Relaxed structures: amorphous SiO2/HfO2 with an oxide layer of 75% Sc and 25% Ca

Each slab has the added oxide between SiO2 below and HfO2 above. Learned potentials melted, quenched and relaxed it. DFT then relaxed only its middle, for up to 12 steps.

A slab (Ca2Hf24O107Sc6Si24), relaxed in r2SCAN:
163
Lattice="10.5 0 0 0 10.5 0 0 0 29" pbc="T T F"
O 7.792 6.409 5.447
O 9.318 0.576 5.561
O 4.4 3.028 5.637
O 6.5 4.325 5.6
O 5.131 6.697 5.555
O 0.735 9.336 5.585
O 9.634 3.344 5.731
O 1.735 3.892 5.822
O 2.828 7.731 5.844
O 7.236 1.981 5.886
O 10.344 5.91 5.938
Si 6.416 5.857 6.022
Si 8.843 1.992 6.221
Si 5.953 2.95 6.202
O 9.013 8.357 6.2
Si 0.259 4.372 6.341
Si 9.833 9.723 6.297
Si 9.035 6.769 6.402
Si 2.049 9.017 6.442
O 2.794 10.474 6.55
Si 3.193 3.701 6.55
Si 3.943 6.858 6.657
O 3.531 5.275 7.031
O 3.059 2.506 7.673
O 6.294 5.914 7.651
O 9.304 1.963 7.79
O 5.747 2.725 7.791
Si 2.815 0.906 7.902
O 4.352 7.884 7.894
O 1.593 8.544 7.925
O 9.842 10.011 7.897
O 0.318 4.396 7.969
O 8.743 6.346 7.975
Si 10.226 0.905 8.624
O 1.346 0.961 8.593
O 3.918 0.04 8.787
Si 7.461 5.685 8.753
O 7.516 4.09 9.07
Si 4.159 8.922 9.163
Si 6.335 2.999 9.263
Si 1.105 4.902 9.294
O 1.241 6.483 9.26
Si 1.471 8.039 9.444
O 2.601 4.332 9.533
O 7.016 1.733 10.031
O 9.672 1.091 10.137
O 5.092 3.511 10.128
O 7.067 6.477 10.109
O 2.892 8.474 10.076
O 5.423 8.557 10.126
O 4.471 6.024 10.415
O 0.344 8.625 10.442
O 0.163 4.523 10.524
Si 3.877 4.51 10.533
Si 5.684 7.053 10.755
Si 8.372 1.679 10.95
O 8.622 3.22 11.456
Si 10.031 3.891 11.84
O 3.404 4.063 11.982
Si 0.316 8.487 12.07
O 8.208 0.847 12.305
O 0.5 2.71 12.419
O 5.799 7.138 12.366
O 1.057 7.081 12.48
O 9.257 8.384 12.538
O 0.997 9.78 12.775
O 9.819 5.084 12.94
Ca 5.886 0.755 13.171
O 3.718 1.486 13.241
Hf 2.405 2.969 13.297
O 4.436 9.292 13.33
Sc 10.097 0.823 13.408
Si 0.612 5.918 13.534
Si 5.566 8.174 13.597
O 6.928 9.136 13.624
O 1.714 4.834 13.922
Si 8.481 8.692 13.941
Sc 2.75 10.302 14.053
O 1.279 1.327 14.412
O 9.257 9.914 14.648
O 6.14 2.437 14.838
O 9.291 2.07 14.901
O 8.381 7.435 14.91
O 0.327 6.658 14.957
O 5.349 7.47 15.045
O 2.741 3.103 15.398
O 2.52 8.827 15.504
Hf 7.825 3.25 15.61
O 4.171 0.379 15.673
O 7.313 5.151 15.688
Sc 0.605 2.806 15.758
Hf 4.432 2.319 15.976
O 9.73 4.318 16.139
Sc 1.966 7.168 16.137
Hf 9.137 6.226 16.25
Sc 4.564 9.07 16.411
Ca 9.015 0.43 16.608
Sc 5.772 6.039 16.612
O 4.813 4.207 16.933
O 6.534 9.403 17.013
O 3.875 7.071 17.124
O 7.524 2.365 17.317
O 0.327 1.747 17.362
O 0.386 6.929 17.489
O 7.568 6.8 17.58
O 4.017 2 18.006
O 4 9.318 18.416
O 8.533 0.231 18.784
Hf 4.169 4.006 18.835
Hf 7.112 9.31 18.849
O 2.635 5.506 18.976
O 5.428 5.689 18.959
Hf 3.949 7.317 19.153
Hf 0.665 1.798 19.318
Hf 7.449 1.882 19.276
Hf 3.868 0.553 19.389
O 9.449 5.453 19.389
Hf 0.8 6.336 19.35
O 1.919 0.318 19.511
O 5.99 0.372 19.516
Hf 7.694 6.272 19.487
O 2.173 3.029 19.748
O 8.674 8.054 19.705
O 9.236 2.663 19.829
O 5.738 3.089 19.801
O 2.08 7.885 19.806
O 5.811 8.032 19.834
O 0.423 1.61 21.437
O 3.92 1.611 21.437
O 7.421 1.612 21.439
O 0.423 6.862 21.429
O 3.923 6.863 21.429
O 7.424 6.863 21.43
O 0.423 4.137 21.627
O 3.92 4.137 21.624
O 7.421 4.139 21.626
O 0.422 9.389 21.627
O 3.928 9.39 21.626
O 7.426 9.391 21.623
Hf 2.171 3.02 21.919
Hf 5.67 3.023 21.916
Hf 9.171 3.022 21.918
Hf 2.175 8.274 21.909
Hf 5.676 8.274 21.91
Hf 9.173 8.274 21.912
Hf 0.423 0.357 23.02
Hf 3.925 0.357 23.02
Hf 7.425 0.358 23.02
Hf 0.424 5.61 23.014
Hf 3.922 5.61 23.012
Hf 7.423 5.61 23.014
O 2.171 1.65 23.395
O 5.668 1.655 23.393
O 9.175 1.653 23.393
O 2.173 4.46 23.444
O 5.67 4.465 23.438
O 9.172 4.462 23.441
O 2.171 6.903 23.382
O 5.673 6.905 23.384
O 9.175 6.903 23.386
O 2.176 9.708 23.439
O 5.678 9.711 23.442
O 9.171 9.709 23.445

A slab (Ca2Hf24O107Sc6Si24), relaxed in r2SCAN:
163
Lattice="10.5 0 0 0 10.5 0 0 0 29" pbc="T T F"
O 3.676 7.601 5.368
O 3.082 10.198 5.502
O 5.307 5.463 5.583
O 2.122 2.226 5.664
O 2.661 4.949 5.658
O 0.123 4.007 5.859
O 5.762 9.239 5.875
Si 3.829 6.07 5.965
Si 4.127 9.036 6.047
O 0.396 0.261 6.092
O 7.866 4.524 6.117
O 7.292 7.121 6.108
Si 1.979 0.696 6.24
O 8.884 2.026 6.218
Si 1.704 3.715 6.221
O 8.358 9.813 6.171
Si 9.169 3.607 6.542
Si 6.698 5.622 6.464
Si 7.172 8.71 6.54
Si 9.377 0.523 6.67
O 3.804 6.419 7.548
O 4.008 9.13 7.663
O 2.336 0.606 7.835
O 1.901 3.538 7.824
O 6.119 5.39 8.016
O 9.402 3.874 8.127
O 7.287 8.563 8.174
O 9.405 0.626 8.297
O 8.967 6.445 8.411
Si 4.685 5.792 8.739
Si 3.455 10.267 8.659
Si 9.754 5.168 9.032
O 0.86 5.498 9.084
Si 8.414 7.812 9.085
O 4.608 0.813 9.182
Si 2.01 4.347 9.2
O 3.559 4.824 9.418
O 9.622 8.805 9.427
Si 9.585 10.403 9.745
O 2.745 9.447 9.86
O 5.182 6.527 10.073
O 7.619 7.448 10.445
O 0.503 0.16 10.507
O 1.726 3.507 10.522
Si 5.021 1.421 10.634
O 6.465 2.228 10.597
O 9.391 4.998 10.578
O 8.373 0.287 10.731
Si 1.756 9.823 11.088
Si 6.456 6.608 11.17
O 3.918 2.365 11.334
O 5.686 0.161 11.461
Si 7.134 0.997 11.521
O 7.126 5.197 11.727
Si 2.553 3.116 11.878
Ca 3.374 6.707 11.888
O 1.454 8.478 12.026
Si 8.804 5.236 12.074
O 5.569 7.26 12.298
O 2.688 10.463 12.271
O 2.986 4.502 12.717
O 1.609 2.285 12.79
O 9.025 6.628 12.819
O 9.322 3.956 12.938
O 7.428 1.398 13.019
Si 2.341 9.216 13.331
O 3.48 8.152 13.606
Ca 6.456 3.824 13.826
O 9.922 1.454 14.003
Si 9.641 3.04 14.3
Sc 5.373 7.604 14.259
Sc 8.398 0.154 14.411
O 6.789 9.088 14.44
Si 3.113 4.583 14.47
Sc 1.594 1.587 14.626
O 4.502 5.402 14.573
O 6.846 6.094 14.564
O 1.658 9.888 14.595
Hf 8.558 7.274 14.764
O 1.904 5.49 15.024
O 9.577 9.054 15.008
O 3.14 3.082 15.059
O 8.281 3.3 15.106
O 0.399 3.276 15.325
O 9.822 5.968 15.439
O 7.554 0.849 16.045
O 5.889 3.54 15.974
Sc 5.896 10.181 16.042
O 4.445 0.883 16.051
Si 0.781 5.962 16.131
O 4.826 7.606 16.274
O 1.151 7.5 16.448
O 0.874 0.968 16.456
Hf 5.956 5.738 16.461
Hf 0.597 9.378 16.49
O 7.562 7.381 16.568
Hf 7.515 2.791 16.945
Sc 4.297 2.574 17.056
Hf 0.666 2.724 17.445
O 0.714 5.069 17.511
O 7.297 4.82 17.713
O 4.62 4.87 17.731
O 2.474 9.443 17.752
O 9.48 9.374 17.781
O 2.523 3.233 17.881
O 5.898 9.499 17.928
O 9.267 3.095 17.998
Hf 4.058 8.119 18.137
O 6.362 1.903 18.331
Hf 7.784 8.153 18.368
O 5.944 6.979 18.79
O 2.944 6.723 18.861
O 0.733 1.302 19.019
O 3.971 1.25 19.011
O 8.896 6.751 19.108
Hf 2.53 4.851 19.179
Hf 9.334 4.872 19.257
Hf 2.345 0.11 19.422
Hf 5.71 0.335 19.438
Hf 5.92 5.054 19.395
Sc 9.706 10.489 19.511
O 7.676 9.651 19.848
O 0.676 4.198 19.882
O 4.162 9.317 19.882
O 4.215 4.117 20.015
O 7.642 4.106 20.021
O 0.725 9.388 19.988
O 2.428 0.065 21.57
O 5.928 0.067 21.564
O 9.419 0.067 21.566
O 2.43 5.316 21.574
O 5.932 5.319 21.576
O 9.421 5.317 21.578
O 2.433 2.787 21.763
O 5.929 2.79 21.768
O 9.428 2.791 21.766
O 2.431 8.037 21.765
O 5.934 8.037 21.768
O 9.43 8.037 21.765
Hf 4.183 9.151 22.049
Hf 7.681 9.153 22.049
Hf 0.681 3.904 22.055
Hf 4.181 3.904 22.056
Hf 7.679 3.907 22.059
Hf 0.68 9.152 22.051
Hf 2.43 1.315 23.153
Hf 5.929 1.313 23.152
Hf 9.427 1.316 23.152
Hf 2.432 6.567 23.157
Hf 5.933 6.566 23.162
Hf 9.43 6.567 23.161
O 0.673 0.019 23.522
O 4.183 0.017 23.522
O 7.676 0.02 23.524
O 0.682 5.27 23.529
O 4.181 5.269 23.531
O 7.678 5.27 23.54
O 0.681 2.46 23.575
O 4.178 2.459 23.582
O 7.679 2.462 23.582
O 0.681 7.713 23.58
O 4.182 7.712 23.58
O 7.683 7.715 23.584

A slab (Ca2Hf24O107Sc6Si24), relaxed in r2SCAN:
163
Lattice="10.5 0 0 0 10.5 0 0 0 29" pbc="T T F"
O 2.317 4.683 5.481
O 10.159 4.002 5.643
O 4.77 3.497 5.674
O 4.715 6.122 5.752
O 7.372 3.883 6.033
Si 3.841 4.795 6.073
O 1.594 2.268 6.255
Si 1.159 3.825 6.27
O 6.919 7.622 6.285
O 6.469 1.469 6.507
O 2.811 0.039 6.627
Si 6.066 3.047 6.557
Si 8.874 3.632 6.595
O 8.157 9.908 6.628
Si 5.41 7.195 6.762
O 4.389 8.449 6.83
O 8.982 2.022 6.888
O 9.612 7.793 7.042
Si 7.846 0.887 7.184
Si 8.081 8.376 7.169
Si 2.26 1.358 7.404
Si 3.17 9.232 7.521
O 3.602 4.779 7.673
O 1.856 8.238 7.687
O 1.033 4.197 7.856
O 8.996 4.578 7.918
O 5.712 3.369 8.129
O 3.384 2.216 8.216
Si 0.318 7.854 8.163
O 5.585 6.609 8.277
O 1.217 0.791 8.506
Si 4.162 3.597 8.615
O 7.567 8.204 8.729
O 7.768 0.681 8.77
Si 10.361 4.846 8.77
O 0.245 6.421 8.936
O 3.718 9.927 8.897
O 10.392 9.069 9.139
Si 6.568 7.144 9.434
Si 0.366 0.057 9.683
O 7.791 3.122 9.99
O 9.751 1.153 10.147
Si 8.181 1.538 10.103
O 7.375 5.879 10.115
O 4.208 3.882 10.198
Si 4.581 9.437 10.214
O 9.88 4.517 10.266
O 5.567 8.106 10.288
O 5.436 0.283 10.427
Si 8.259 4.555 10.605
O 1.109 10.239 11.092
O 7.505 1.147 11.533
O 3.664 9.219 11.497
Si 3.992 3.404 11.736
Si 5.94 0.846 11.844
O 2.414 3.105 11.856
O 5.014 2.185 12.171
O 8.204 4.589 12.212
Si 0.822 10.498 12.67
O 4.376 4.624 12.769
O 0.628 1.587 12.944
O 0.281 4.352 12.982
O 5.851 10.208 13.012
Si 1.34 3.062 13.123
O 2.882 6.983 13.07
Hf 4 8.876 13.381
O 10.077 9.698 13.351
Si 9.247 4.703 13.475
O 2.04 9.716 13.503
Si 4.036 5.981 13.578
O 5.34 6.973 13.749
Ca 0.591 7.579 13.795
O 9.001 6.221 14.101
O 2.149 3.175 14.456
O 8.881 3.616 14.565
O 4.146 10.326 14.814
O 3.622 5.506 15.148
Sc 7.046 6.572 15.069
Sc 6.238 10.415 15.093
O 8.085 0.827 15.166
Sc 9.81 10.369 15.327
O 3.238 8.084 15.479
Sc 7.561 2.777 15.63
Ca 3.902 3.12 15.577
Sc 2.344 10.008 15.625
O 6.568 8.45 15.744
O 0.886 0.962 15.827
O 6.436 4.787 15.778
O 0.573 8.665 15.781
O 5.787 1.727 15.89
Si 3.446 6.711 16.24
O 4.746 6.674 17.25
O 2.261 6.46 17.356
O 9.908 10.164 17.541
O 2.12 3.1 17.585
O 10.04 3.129 17.582
O 7.3 6.639 17.598
O 4.765 10.151 17.587
O 7.342 3.08 17.656
O 4.794 3.219 17.704
O 10.159 6.591 17.665
O 2.046 10.053 17.674
O 7.213 10.228 17.669
Hf 0.728 1.472 17.839
Hf 0.571 8.416 17.845
Hf 6.073 8.471 17.827
Hf 6.08 4.871 17.861
Hf 5.889 1.392 17.997
Sc 0.669 4.803 17.988
Hf 8.679 6.607 19.142
Hf 8.699 3.122 19.192
Hf 3.345 3.184 19.168
Hf 3.35 6.629 19.215
Hf 3.394 10.103 19.162
Hf 8.585 10.183 19.161
O 4.541 5.028 19.303
O 4.502 8.305 19.262
O 4.445 1.387 19.416
O 9.762 1.37 19.38
O 9.688 8.423 19.354
O 9.755 4.858 19.452
O 1.925 8.272 19.525
O 1.955 1.38 19.566
O 7.205 1.407 19.632
O 1.987 4.91 19.593
O 7.238 4.868 19.561
O 7.191 8.394 19.56
O 3.094 3.129 21.269
O 8.345 3.126 21.273
O 3.09 6.636 21.267
O 8.342 6.625 21.271
O 3.096 10.127 21.265
O 8.347 10.12 21.273
O 0.569 3.129 21.461
O 5.821 3.127 21.467
O 0.565 6.63 21.461
O 5.816 6.628 21.464
O 0.57 10.128 21.46
O 5.821 10.127 21.466
Hf 1.685 8.379 21.749
Hf 1.687 1.378 21.75
Hf 6.936 1.377 21.759
Hf 1.683 4.881 21.752
Hf 6.933 4.879 21.757
Hf 6.935 8.377 21.757
Hf 4.349 3.126 22.854
Hf 9.601 3.126 22.854
Hf 4.346 6.629 22.852
Hf 9.599 6.627 22.853
Hf 4.349 10.126 22.851
Hf 9.604 10.124 22.853
O 3.058 1.38 23.222
O 8.31 1.379 23.228
O 3.054 4.883 23.223
O 8.308 4.879 23.227
O 3.057 8.383 23.223
O 8.308 8.376 23.23
O 0.25 1.376 23.274
O 5.498 1.377 23.279
O 0.248 4.878 23.276
O 5.495 4.878 23.279
O 0.25 8.378 23.276
O 5.497 8.375 23.279

A slab (Ca2Hf24O107Sc6Si24), relaxed in r2SCAN:
163
Lattice="10.5 0 0 0 10.5 0 0 0 29" pbc="T T F"
O 1.498 8.148 5.305
O 4.139 8.991 5.434
O 9.318 9.075 5.406
O 3.448 6.298 5.724
O 6.758 9.815 5.674
Si 2.994 7.885 5.908
Si 0.307 8.926 6.096
O 0.81 10.486 6.199
Si 8.231 9.89 6.333
Si 5.265 9.789 6.36
O 5.073 0.924 6.535
O 8.931 0.849 6.724
O 4.364 3.748 6.765
O 0.397 2.699 6.977
Si 3.603 5.219 6.985
Si 0.012 1.104 7.087
Si 4.455 2.186 7.372
O 2.082 4.79 7.416
O 2.825 8.132 7.515
O 10.45 8.149 7.514
O 2.952 1.601 7.57
O 5.263 8.869 7.738
O 8.076 9.159 7.766
Si 1.056 3.74 8.085
O 4.382 6.175 8.093
O 8.307 6.559 8.185
Si 9.045 8.014 8.344
Si 4.171 7.804 8.374
O 0.596 0.721 8.585
O 5.297 2.321 8.771
Si 2.056 1.378 8.903
O 6.665 4.502 8.886
O 10.365 4.466 8.892
O 1.808 2.942 9.324
Si 7.468 5.868 9.42
Si 5.578 3.596 9.771
O 9.685 8.035 9.829
O 4.046 7.963 9.962
O 6.588 7.01 10.136
O 2.587 0.587 10.196
O 4.201 4.258 10.296
Si 9.86 4.436 10.404
O 8.576 5.383 10.516
O 9.496 2.955 10.917
Ca 8.277 1.019 11.027
O 6.265 2.868 11.051
O 0.197 10.123 11.11
Si 9.851 8.688 11.314
O 0.62 4.768 11.393
Si 1.767 10.344 11.41
Sc 2.634 4.473 11.493
Si 3.501 7.777 11.469
O 8.34 9.257 11.492
O 2.378 8.892 11.599
Sc 6.739 8.154 11.742
O 2.91 6.383 11.989
O 6.33 0.521 12.075
Si 5.802 1.98 12.39
O 0.08 7.793 12.43
O 4.697 8.23 12.534
O 1.946 0.66 12.786
O 4.189 2.09 12.767
Sc 10.293 3.265 12.787
O 9.337 1.501 12.941
O 7.491 6.815 12.882
O 1.925 3.217 13.088
Si 2.765 1.871 13.518
O 6.543 2.835 13.549
O 9.192 4.642 13.651
Si 8.195 5.891 13.962
Sc 1.297 7.351 14.021
O 9.098 9.547 13.999
Si 4.375 8.456 14.21
Si 9.158 0.646 14.262
O 2.763 8.738 14.353
O 5.347 9.613 14.7
O 9.324 6.876 14.778
O 4.787 7.011 14.863
O 2.745 1.466 15.115
O 7.143 5.408 15.098
O 2.389 5.989 15.093
O 7.885 1.036 15.153
O 10.418 1.025 15.239
Si 9.193 8.463 15.208
Hf 6.555 3.437 15.369
O 4.527 4.261 15.484
Si 3.917 5.801 15.633
O 0.316 8.608 15.591
Hf 1.587 10.221 15.956
O 7.869 8.688 16.1
O 5.569 1.823 16.232
Hf 6.474 10.429 16.215
O 8.223 3.329 16.475
Ca 9.611 5.191 16.522
Sc 3.781 2.428 16.822
Hf 9.448 1.841 17.034
O 0.375 3.338 17.142
O 2.898 9.517 17.124
O 4.386 6.217 17.161
Sc 6.319 7.244 17.152
O 5.572 9.15 17.48
O 0.576 0.371 17.567
O 7.833 0.596 17.689
O 8.018 6.28 17.653
O 0.6 5.775 18.211
O 3.836 3.799 18.268
O 3.94 1.116 18.407
Hf 3.918 9.537 18.852
O 9.689 2.192 19.062
Hf 0.549 3.825 19.091
O 5.997 6.894 19.131
Hf 4.197 5.807 19.209
O 2.983 7.56 19.292
Hf 7.363 0.569 19.636
Hf 0.6 0.691 19.605
Hf 8.105 6.373 19.608
O 6.169 2.105 19.673
O 1.817 2.365 19.689
Hf 1.035 6.879 19.734
O 9.625 7.557 19.749
Hf 4.31 2.592 19.849
O 9.332 4.788 20.036
O 5.767 9.913 20.03
O 2.214 9.994 20.024
O 5.384 4.503 20.148
O 2.184 5.064 20.073
O 9.287 10.302 20.118
O 4.02 0.848 21.709
O 0.535 0.856 21.715
O 7.539 0.85 21.714
O 0.536 6.105 21.709
O 4.036 6.101 21.712
O 7.518 6.104 21.714
O 0.53 3.582 21.912
O 4.029 3.572 21.896
O 7.524 3.578 21.902
O 0.535 8.828 21.901
O 4.033 8.824 21.904
O 7.536 8.828 21.911
Hf 2.283 4.695 22.193
Hf 5.775 4.697 22.197
Hf 9.277 4.693 22.195
Hf 2.283 9.946 22.195
Hf 5.782 9.939 22.193
Hf 9.286 9.947 22.201
Hf 0.531 2.109 23.298
Hf 4.027 2.108 23.29
Hf 7.527 2.111 23.292
Hf 0.534 7.361 23.292
Hf 4.032 7.357 23.296
Hf 7.531 7.357 23.298
O 2.279 0.817 23.67
O 5.777 0.817 23.657
O 9.284 0.819 23.672
O 2.284 3.26 23.721
O 5.774 3.258 23.721
O 9.273 3.258 23.72
O 2.284 6.068 23.664
O 5.777 6.065 23.675
O 9.28 6.068 23.661
O 2.282 8.51 23.722
O 5.781 8.507 23.723
O 9.287 8.508 23.724

A slab (Ca2Hf24O107Sc6Si24), relaxed in r2SCAN:
163
Lattice="10.5 0 0 0 10.5 0 0 0 29" pbc="T T F"
O 9.98 6.447 5.295
O 8.835 9.25 5.316
O 1.002 4.284 5.641
O 8.344 1.584 5.722
Si 9.176 7.733 5.933
O 8.813 4.104 6.036
O 4.013 0.08 6.096
O 3.7 4.014 6.058
Si 10.143 5.045 6.135
O 7.734 7.048 6.125
O 5.351 8.254 6.089
Si 8.335 0.041 6.245
O 2.123 1.965 6.162
O 6.27 3.27 6.307
Si 2.203 3.553 6.467
O 1.362 9.98 6.52
Si 7.845 2.907 6.558
O 6.756 10.362 6.584
Si 2.582 0.539 6.749
O 5.545 5.747 6.677
Si 5.262 9.753 6.713
Si 6.294 7.138 6.806
Si 5.084 4.227 6.875
O 10.095 8.07 7.23
O 9.394 0.018 7.5
Si 0.196 9.522 7.585
O 10.331 5.324 7.738
O 1.98 3.914 8.055
O 7.871 2.614 8.173
O 2.798 0.661 8.348
O 4.989 9.603 8.3
O 4.756 4.007 8.444
O 6.611 7.559 8.354
Si 0.583 4.335 8.784
O 10.26 2.956 8.957
O 0.914 9.46 9.034
Si 5.889 8.648 9.334
Si 8.749 2.819 9.484
Si 1.981 0.083 9.655
Si 4.911 4.034 10.033
O 0.89 5.111 10.175
O 8.415 4.206 10.283
O 5.964 5.223 10.346
O 7.094 9.253 10.255
O 8.556 1.562 10.449
O 2.71 6.865 10.39
O 3.012 9.608 10.428
O 4.962 7.999 10.507
O 1.471 1.21 10.625
O 5.435 2.637 10.68
O 3.465 4.322 10.73
Si 7.419 5.28 11.044
Si 2.34 5.427 10.998
Si 3.433 8.201 11.01
O 8.22 6.692 11.069
Sc 10.176 6.512 11.424
O 5.77 0.225 11.832
Si 6.956 9.594 11.846
O 0.494 8.12 11.913
Si 5.732 1.818 12.045
Si 8.571 1.426 12.059
O 8.347 10.345 12.36
O 1.739 5.447 12.471
O 7.217 2.204 12.634
O 7.27 4.913 12.6
O 3.063 8.225 12.597
Ca 1.518 1.652 12.728
O 9.715 2.257 12.79
O 6.645 8.531 13.037
O 4.606 2.09 13.146
Si 1.518 8.604 13.103
O 9.611 5.882 13.275
O 1.266 10.134 13.462
Sc 8.787 3.955 13.749
Sc 7.776 6.83 13.65
Sc 0.948 5.768 14.299
O 1.111 7.76 14.453
O 2.985 2.939 14.739
O 0.029 3.887 14.705
Si 4.494 2.311 14.767
O 7.561 5.217 15.055
O 8.216 8.066 15.126
O 5.705 3.317 15.195
Sc 6.926 9.471 15.239
Ca 10.311 9.765 15.259
O 4.695 0.969 15.64
O 8.21 0.337 15.703
O 0.975 1.206 15.877
Hf 1.452 3.073 15.947
Si 6.295 4.646 15.919
O 1.659 5.297 16.118
O 5.031 5.612 16.18
O 6.211 9.627 17.215
O 7.069 4.354 17.349
O 2.66 2.538 17.524
O 9.882 7.329 17.649
O 10.094 10.014 17.569
Hf 4.824 0.588 17.703
Hf 8.349 0.722 17.675
O 9.83 2.137 17.679
O 2.944 7.528 17.661
O 6.539 1.771 17.758
Hf 1.206 6.301 17.793
O 2.951 10.311 17.765
Sc 1.19 0.8 17.953
Hf 4.462 6.154 18.032
O 6.494 6.952 17.95
O 10.252 4.875 18.172
Hf 8.323 5.979 18.184
O 2.601 5.165 18.713
O 4.924 4.465 19.049
O 8.124 9.783 19.149
Hf 6.54 3.241 19.156
Hf 6.452 8.586 19.169
Hf 9.99 8.736 19.202
Hf 2.93 8.859 19.247
Hf 3.114 3.337 19.273
Hf 9.831 3.285 19.297
O 4.828 9.805 19.357
O 1.173 9.898 19.543
O 4.685 1.996 19.569
O 8.134 4.554 19.575
O 8.231 1.995 19.697
O 1.204 2.335 19.674
O 4.655 7.325 19.714
O 8.293 7.303 19.728
O 1.163 7.356 19.656
O 2.952 3.227 21.356
O 6.457 3.231 21.358
O 9.954 3.228 21.353
O 2.967 8.481 21.363
O 6.463 8.482 21.368
O 9.958 8.477 21.365
O 9.958 0.703 21.547
O 2.958 0.705 21.553
O 6.459 0.708 21.56
O 2.958 5.957 21.551
O 6.458 5.958 21.558
O 9.958 5.957 21.551
Hf 1.207 1.822 21.837
Hf 4.707 1.823 21.844
Hf 8.21 1.823 21.841
Hf 1.209 7.073 21.846
Hf 4.71 7.074 21.85
Hf 8.21 7.076 21.851
Hf 2.955 4.487 22.937
Hf 6.457 4.488 22.942
Hf 9.956 4.486 22.936
Hf 2.96 9.739 22.945
Hf 6.46 9.74 22.949
Hf 9.96 9.741 22.943
O 1.205 3.197 23.306
O 4.705 3.197 23.311
O 8.207 3.199 23.31
O 1.212 8.448 23.315
O 8.21 8.449 23.323
O 4.71 8.45 23.32
O 1.206 0.39 23.369
O 4.707 0.39 23.373
O 8.213 0.391 23.37
O 1.207 5.637 23.367
O 4.704 5.636 23.373
O 8.209 5.638 23.371

A slab (Ca2Hf24O107Sc6Si24), relaxed in r2SCAN:
163
Lattice="10.5 0 0 0 10.5 0 0 0 29" pbc="T T F"
O 6.786 10.088 5.368
O 1.712 0.873 5.496
O 9.535 0.22 5.573
O 4.285 0.281 5.561
O 4.627 8.132 5.627
O 7.779 2.079 5.927
O 3.583 2.873 5.92
O 4.343 5.45 5.875
O 2.183 6.984 5.943
Si 5.308 9.598 5.979
Si 8.001 0.454 6.106
Si 3.167 1.306 6.129
Si 0.483 0.132 6.308
Si 3.774 6.914 6.339
O 9.868 6.897 6.252
O 8.024 4.979 6.519
O 0.832 9.074 6.581
Si 4.42 4.039 6.703
Si 0.841 7.464 6.73
Si 7.532 3.424 6.851
O 5.934 3.531 6.909
Si 8.569 6.41 7.141
O 7.524 7.674 7.383
O 5.565 9.463 7.575
O 7.997 10.326 7.635
O 3.092 1.121 7.734
O 0.487 0.898 7.755
O 3.866 6.94 7.983
Si 7.041 9.083 8.137
O 8.294 2.97 8.202
O 3.903 4.361 8.217
O 1.005 6.893 8.254
Si 1.804 0.98 8.699
O 9.058 6.115 8.652
O 0.088 4.212 9.055
Si 3.947 5.738 9.09
Si 0.064 5.862 9.147
O 1.885 9.945 9.276
Si 9.292 3.276 9.507
O 6.806 9.145 9.714
O 1.916 2.033 9.9
O 5.222 6.032 10.02
O 2.669 5.695 10.102
O 9.977 2.05 10.459
O 8.354 4.126 10.509
O 4.12 9.722 10.638
O 0.276 6.299 10.7
Si 2.511 9.54 10.694
Si 5.727 9.44 10.914
Si 0.958 1.754 11.194
O 2.144 8.078 11.227
Si 1.852 6.484 11.262
O 6.205 0.33 11.582
Si 5.438 6.474 11.6
O 1.683 0.153 11.665
O 6.279 2.999 11.689
O 5.813 8.05 11.705
Si 7.426 4.144 11.848
O 6.746 5.604 12.025
Si 6.022 1.65 12.524
O 4.137 6.257 12.482
O 1.297 2.368 12.608
O 1.622 5.878 12.731
O 8.425 3.951 13.076
Ca 9.937 5.567 13.06
O 4.507 1.542 13.206
Sc 2.632 0.929 13.481
O 6.965 1.526 13.828
O 6.762 9.249 13.932
O 8.661 7.128 14.071
Sc 3.059 5.862 14.156
O 3.709 9.821 14.403
O 4.676 4.328 14.461
Si 7.993 8.519 14.56
Sc 5.62 0.181 14.739
O 9.23 9.583 14.839
Ca 8.4 2.936 15.011
O 2.276 1.537 15.349
O 2.253 7.398 15.278
O 9.941 4.866 15.442
O 4.896 6.741 15.411
O 2.281 4.478 15.583
Si 5.414 5.217 15.578
Sc 3.728 3.013 15.775
O 7 4.905 15.838
Hf 3.773 8.494 15.835
O 9.947 1.338 15.924
Sc 8.586 6.232 15.954
O 7.671 8.044 16.116
O 5.625 1.698 16.249
Si 9.486 10.336 16.213
O 5.558 9.462 16.397
Hf 0.864 4.99 16.886
O 4.833 4.551 16.983
Hf 1.262 1.381 17.105
O 0.209 9.816 17.172
O 10.15 6.788 17.268
O 2.815 9.552 17.432
O 8.249 10.285 17.369
O 0.389 3.114 17.49
O 2.94 2.517 17.595
O 8.029 2.931 17.631
O 2.244 6.343 17.807
Hf 6.638 8.431 17.812
Hf 6.677 1.247 17.859
Sc 1.245 8.088 17.864
O 7.533 6.356 17.963
Hf 6.613 4.476 18.175
O 4.868 7.712 18.343
O 5.77 10.194 18.831
O 5.731 2.618 18.872
O 0.101 1.169 19.048
O 10.345 4.884 19.004
Hf 9.481 2.998 19.117
Hf 3.663 6.316 19.23
Hf 9.213 6.521 19.189
Hf 3.848 9.809 19.192
Hf 3.837 3.059 19.285
Hf 9.405 10.046 19.284
O 5.133 4.951 19.444
O 10.435 8.248 19.395
O 7.886 8.398 19.549
O 3.051 1.096 19.695
O 8.065 1.154 19.676
O 7.971 4.568 19.739
O 2.693 8.178 19.729
O 2.614 4.588 19.756
O 3.903 2.924 21.357
O 9.154 2.921 21.354
O 3.903 6.423 21.356
O 9.152 6.419 21.354
O 3.903 9.921 21.356
O 9.152 9.919 21.355
O 6.624 6.42 21.549
O 6.624 9.92 21.55
O 1.375 2.921 21.553
O 6.625 2.92 21.551
O 1.375 6.422 21.551
O 1.375 9.922 21.552
Hf 2.487 1.172 21.84
Hf 7.737 1.17 21.836
Hf 2.488 4.673 21.84
Hf 7.738 4.67 21.837
Hf 2.489 8.172 21.839
Hf 7.737 8.171 21.837
Hf 5.152 2.92 22.942
Hf 10.4 2.92 22.94
Hf 5.151 6.419 22.94
Hf 10.4 6.419 22.94
Hf 5.151 9.919 22.941
Hf 10.401 9.919 22.941
O 3.854 1.173 23.314
O 9.103 1.173 23.312
O 3.854 4.677 23.316
O 9.104 4.672 23.313
O 3.854 8.173 23.315
O 9.103 8.171 23.312
O 1.046 1.17 23.364
O 6.296 1.17 23.363
O 1.044 4.67 23.362
O 6.296 4.669 23.362
O 1.046 8.171 23.364
O 6.297 8.169 23.36
